Relaxed point defects in In4As3P (Pmm2)

Each is one defect in a periodic cell, named by the atoms that it adds and removes. Nearby atoms may have rearranged, and its site needn't be the most stable one. Unless it was free, the lattice is the bulk crystal's, which may come from another functional.

P in place of one In atom (As18In23P7), relaxed in r2SCAN+rVV10:
48
Lattice="0 8.5309 -6.0316 0 8.5309 6.0316 12.7926 0 0" pbc="T T T"
In 0.146 8.487 -5.952
In 4.124 8.48 -5.96
As 6.363 8.48 -4.522
As 10.696 8.487 -4.519
As 2.139 8.767 -4.291
In 2.128 6.407 -3.154
In 6.388 10.699 -3.114
In 10.67 10.704 -3.109
In 6.361 6.325 -2.989
In 10.688 6.326 -2.993
P 2.138 11.834 -2.266
As 0.137 10.702 -1.614
As 4.132 10.696 -1.617
As 8.529 2.127 -1.486
As 0.066 6.266 -1.48
As 4.189 6.264 -1.478
As 8.526 6.357 -1.503
As 8.528 10.693 -1.524
As 0.001 14.908 -1.492
As 4.255 14.895 -1.491
In 0.083 8.482 -0.084
In 4.178 8.477 -0.082
In 8.527 8.526 -0.029
In 8.531 17.02 0.016
In 4.277 4.15 0.12
In 12.78 4.153 0.122
In 8.527 4.256 0.063
In 4.29 12.758 0.063
In 8.528 12.804 0.061
In 12.773 12.769 0.059
As 6.346 8.568 1.442
As 10.706 8.577 1.44
P 6.408 4.295 1.518
P 10.647 4.298 1.519
As 2.129 8.577 1.534
P 2.134 12.797 1.473
P 6.41 12.788 1.521
P 10.651 12.789 1.516
P 2.132 4.113 1.672
In 2.127 6.376 2.985
In 6.364 6.406 2.989
In 10.686 6.413 2.985
In 6.396 10.702 3.003
In 10.662 10.708 3.005
In 2.131 10.781 3.024
As 8.526 6.376 4.492
As 4.265 10.623 4.54
As 12.791 10.625 4.542

P in place of one In atom (As18In23P7, charge -2), loosely relaxed in r2SCAN+rVV10:
48
Lattice="0 8.5309 -6.0316 0 8.5309 6.0316 12.7926 0 0" pbc="T T T"
As 10.687 8.523 -4.552
As 2.096 8.514 -4.532
As 6.393 8.533 -4.494
In 2.082 6.305 -3.061
In 10.692 6.324 -3.076
In 2.142 10.69 -3.051
In 10.674 10.702 -3.067
In 6.398 6.325 -3.026
In 6.394 10.726 -3.027
As 4.241 6.333 -1.524
As 8.548 6.34 -1.512
As 12.775 6.298 -1.489
As 0.005 10.708 -1.502
As 4.267 10.674 -1.483
As 8.541 10.687 -1.508
As 4.244 14.904 -1.491
As 8.535 14.906 -1.472
As 0.02 2.669 -1.216
In 0.004 0.231 -0.143
In 0.007 8.484 -0.058
In 4.257 0.014 -0.007
In 8.52 0.032 -0.015
In 4.275 8.49 -0.013
In 8.555 8.513 -0.016
In 4.228 4.214 0.067
In 8.544 4.213 0.07
In 0.004 12.84 0.064
In 4.256 12.791 0.081
In 8.543 12.781 0.084
P 12.77 4.828 0.611
P 6.388 4.259 1.487
As 2.135 8.521 1.494
As 6.414 8.499 1.525
As 10.684 8.542 1.514
P 2.135 12.75 1.504
P 6.399 12.774 1.508
P 10.665 12.755 1.507
P 2.155 4.252 1.553
P 10.621 4.287 1.559
In 2.097 6.333 2.971
In 6.397 6.313 3.026
In 10.679 6.354 2.992
In 6.392 10.693 3.008
In 1.921 10.668 3.056
In 10.886 10.695 3.076
As 4.215 10.67 4.478
As 8.579 10.687 4.466
As 0 6.45 4.558

P in place of one In atom (As18In23P7, charge -4), loosely relaxed in r2SCAN+rVV10:
48
Lattice="0 8.5309 -6.0316 0 8.5309 6.0316 12.7926 0 0" pbc="T T T"
In 8.558 8.565 -6.005
As 2.181 8.541 -4.51
As 10.723 8.517 -4.511
As 6.38 8.585 -4.546
In 2.149 10.82 -3.173
In 1.572 6.329 -3
In 11.227 6.299 -2.964
In 6.363 6.405 -3.027
In 10.597 10.702 -3.05
In 6.398 10.757 -3.041
As 4.092 6.371 -1.681
As 8.668 6.418 -1.711
As 0.014 10.612 -1.588
As 4.244 10.717 -1.517
As 0.046 2.525 -1.383
As 8.497 10.675 -1.438
As 0.08 14.986 -1.411
As 12.715 5.507 -0.759
In 8.46 4.313 -0.15
In 0.026 8.206 -0.25
In 0.069 0.232 -0.053
In 4.21 8.47 -0.097
In 4.325 4.346 0.015
In 8.548 8.442 -0.022
In 0.023 12.731 0.006
In 4.26 12.824 0.074
In 8.568 12.848 0.078
P 2.201 4.283 1.316
P 6.441 4.279 1.444
P 12.39 4.58 1.38
As 10.738 8.548 1.436
As 2.08 8.522 1.457
As 6.37 8.468 1.451
P 2.137 12.794 1.483
P 6.413 12.833 1.492
P 10.702 12.795 1.492
P 10.192 4.309 1.671
In 2.085 6.269 2.868
In 6.419 10.68 2.908
In 6.443 6.32 3.01
In 10.824 6.414 2.965
In 2.038 10.7 2.974
In 10.845 10.698 2.986
As 8.578 10.649 4.419
As 4.287 10.739 4.432
As 4.255 6.373 4.482
As 8.601 6.431 4.533
In 4.248 8.578 5.939

P in place of one In atom (As18In23P7, charge -3, atomic moments summing to 0.5 μB), loosely relaxed in r2SCAN+rVV10:
48
Lattice="0 8.5309 -6.0316 0 8.5309 6.0316 12.7926 0 0" pbc="T T T"
P 1.426 8.539 -5.911
In 8.637 8.521 -5.931
As 6.279 8.529 -4.722
As 10.979 8.533 -4.738
As 2.731 8.534 -3.901
In 6.336 6.445 -3.081
In 10.598 6.488 -3.144
In 6.338 10.606 -3.078
In 10.594 10.571 -3.142
In 2.031 6.281 -2.852
In 2.017 10.792 -2.868
As 8.486 6.38 -1.54
As 8.483 10.674 -1.536
As 4.269 6.298 -1.424
As 12.639 6.293 -1.434
As 4.256 10.76 -1.439
As 12.637 10.768 -1.437
In 12.719 4.062 -0.008
In 8.523 4.225 -0.002
In 4.211 8.534 -0.033
In 8.524 8.525 -0.021
In 12.752 8.53 -0.019
In 8.514 12.836 -0.012
In 12.724 12.996 -0.003
In 4.261 4.202 0.144
In 4.26 12.85 0.137
P 2.056 4.208 1.491
P 6.424 4.204 1.508
P 10.616 4.208 1.485
As 2.099 8.533 1.532
As 6.369 8.534 1.498
As 10.626 8.527 1.53
P 6.421 12.847 1.504
P 2.067 12.869 1.494
P 10.607 12.858 1.474
In 1.978 6.289 3.002
In 6.437 6.317 2.962
In 10.775 6.286 2.993
In 6.45 10.743 2.968
In 1.983 10.781 2.993
In 10.763 10.775 2.981
As 4.255 6.272 4.4
As 4.26 10.8 4.388
As 8.569 6.424 4.476
As 8.574 10.637 4.488
As 12.777 10.366 4.629
As 12.781 6.704 4.655
In 3.966 8.54 5.675

P in place of one In atom (As18In23P7, charge -1, atomic moments summing to 0.5 μB), loosely relaxed in r2SCAN+rVV10:
48
Lattice="0 8.5309 -6.0316 0 8.5309 6.0316 12.7926 0 0" pbc="T T T"
In 4.24 8.52 -6.018
As 2.08 8.482 -4.504
As 6.391 8.523 -4.502
As 10.695 8.493 -4.527
In 2.115 10.691 -3.074
In 10.711 10.703 -3.093
In 2.108 6.277 -3.026
In 6.389 6.339 -3.018
In 10.657 6.296 -3.046
In 6.403 10.716 -3.035
As 4.245 6.363 -1.493
As 8.533 6.373 -1.494
As 0.008 10.72 -1.503
As 4.254 10.696 -1.522
As 8.565 10.712 -1.541
As 0.001 14.94 -1.491
As 4.26 14.895 -1.498
As 8.531 14.895 -1.489
As 12.77 6.268 -1.442
As 0.013 2.495 -1.294
In 0.002 8.508 -0.056
In 8.528 0.004 0
In 8.545 4.231 0.047
In 4.247 8.541 -0.007
In 8.561 8.559 -0.016
In 4.246 4.225 0.054
In 4.263 12.788 0.075
In 8.53 12.785 0.082
In 12.791 12.836 0.081
P 12.789 5.074 0.707
P 2.08 4.257 1.474
P 6.398 4.261 1.494
P 10.725 4.288 1.464
As 2.115 8.526 1.522
As 6.406 8.519 1.5
As 10.686 8.543 1.525
P 2.136 12.747 1.508
P 6.394 12.782 1.52
P 10.657 12.75 1.51
In 2.114 6.319 2.978
In 6.4 6.336 3.004
In 10.674 6.339 2.985
In 6.392 10.688 3.005
In 1.998 10.683 3.062
In 10.812 10.695 3.075
As 4.238 10.657 4.507
As 8.557 10.672 4.496
In 0.001 8.674 5.908

P in place of one In atom (As36In47P13, charge +1, atomic moments summing to 0.6 μB), relaxed in r2SCAN+rVV10:
96
Lattice="0 8.5309 -12.0631 0 -8.5309 -12.0631 -12.7926 8.5309 0" pbc="T T T"
P 0.001 0.001 -24.115
P -6.396 4.265 -22.6
In -6.382 2.188 -21.11
In -2.096 2.194 -21.135
In -10.694 6.336 -21.134
In -6.409 6.342 -21.11
As 0 -2.167 -19.57
As -4.23 2.155 -19.6
As 0.001 2.167 -19.57
As -8.56 6.375 -19.599
In -4.253 -0.002 -18.103
In 0 0 -18.086
In -8.538 8.532 -18.103
In 0.001 -4.28 -17.998
In -8.552 4.264 -18.009
In -4.239 4.266 -18.009
In 0.001 4.279 -17.997
As -6.392 -0.001 -16.577
As -2.13 0 -16.554
P -6.396 4.265 -16.603
As -10.662 8.532 -16.554
As -6.399 8.53 -16.576
P -10.678 4.242 -16.541
P -2.114 4.288 -16.541
In -2.133 -2.188 -15.077
In -10.646 2.142 -15.07
In -6.391 2.189 -15.108
In -2.133 2.188 -15.078
In -10.659 6.343 -15.079
In -6.4 6.34 -15.108
In -2.145 6.389 -15.07
In -10.659 10.719 -15.077
As -4.275 -2.163 -13.559
As -8.516 2.176 -13.557
As -4.273 2.164 -13.558
As -8.518 6.366 -13.558
As -4.276 6.353 -13.558
As -8.517 10.693 -13.559
As 0.001 -6.518 -13.462
As 0.001 -2.193 -13.548
As 0 2.193 -13.547
As -0.001 6.518 -13.461
In -8.54 -0.001 -12.109
In -4.299 0.001 -12.07
In 0.001 0 -12.065
In -8.492 8.53 -12.071
In -4.251 8.53 -12.11
In -4.273 -4.255 -11.976
In -8.519 4.274 -11.975
In -4.272 4.256 -11.975
In -8.519 12.785 -11.975
In 0.001 -4.291 -11.948
In 0.001 4.291 -11.948
As -10.774 -0.001 -10.633
As -2.15 0 -10.551
As -10.641 8.53 -10.551
As -2.017 8.531 -10.635
P -2.137 -4.26 -10.547
As -6.439 -0.001 -10.521
P -10.654 4.271 -10.546
P -6.396 4.265 -10.537
P -2.137 4.259 -10.546
As -6.352 8.531 -10.522
P -10.654 12.79 -10.546
In -2.136 -2.174 -9.062
In -10.694 2.194 -9.072
In -2.136 2.173 -9.061
In -2.097 6.336 -9.072
In -10.656 6.356 -9.061
In -10.655 10.704 -9.062
In -6.407 2.188 -9.047
In -6.384 6.342 -9.048
As -4.266 -2.168 -7.529
As 0 -2.17 -7.536
As -8.56 2.156 -7.538
As -4.266 2.166 -7.528
As 0.001 2.169 -7.536
As -8.526 6.364 -7.529
As -4.232 6.375 -7.538
As -8.525 10.698 -7.529
In -4.272 -0.002 -6.051
In 0.001 -0.001 -6.063
In -8.519 8.531 -6.051
In -8.552 4.267 -5.945
In -4.239 4.264 -5.946
As -2.129 0 -4.524
P -2.114 4.243 -4.478
P -10.678 4.288 -4.477
P -6.396 4.265 -4.54
As -10.662 8.53 -4.524
In -2.144 2.143 -3.007
In -6.397 2.19 -3.045
In -6.394 6.34 -3.045
In -10.648 6.389 -3.006
As -4.274 2.177 -1.494
As -8.518 6.353 -1.493
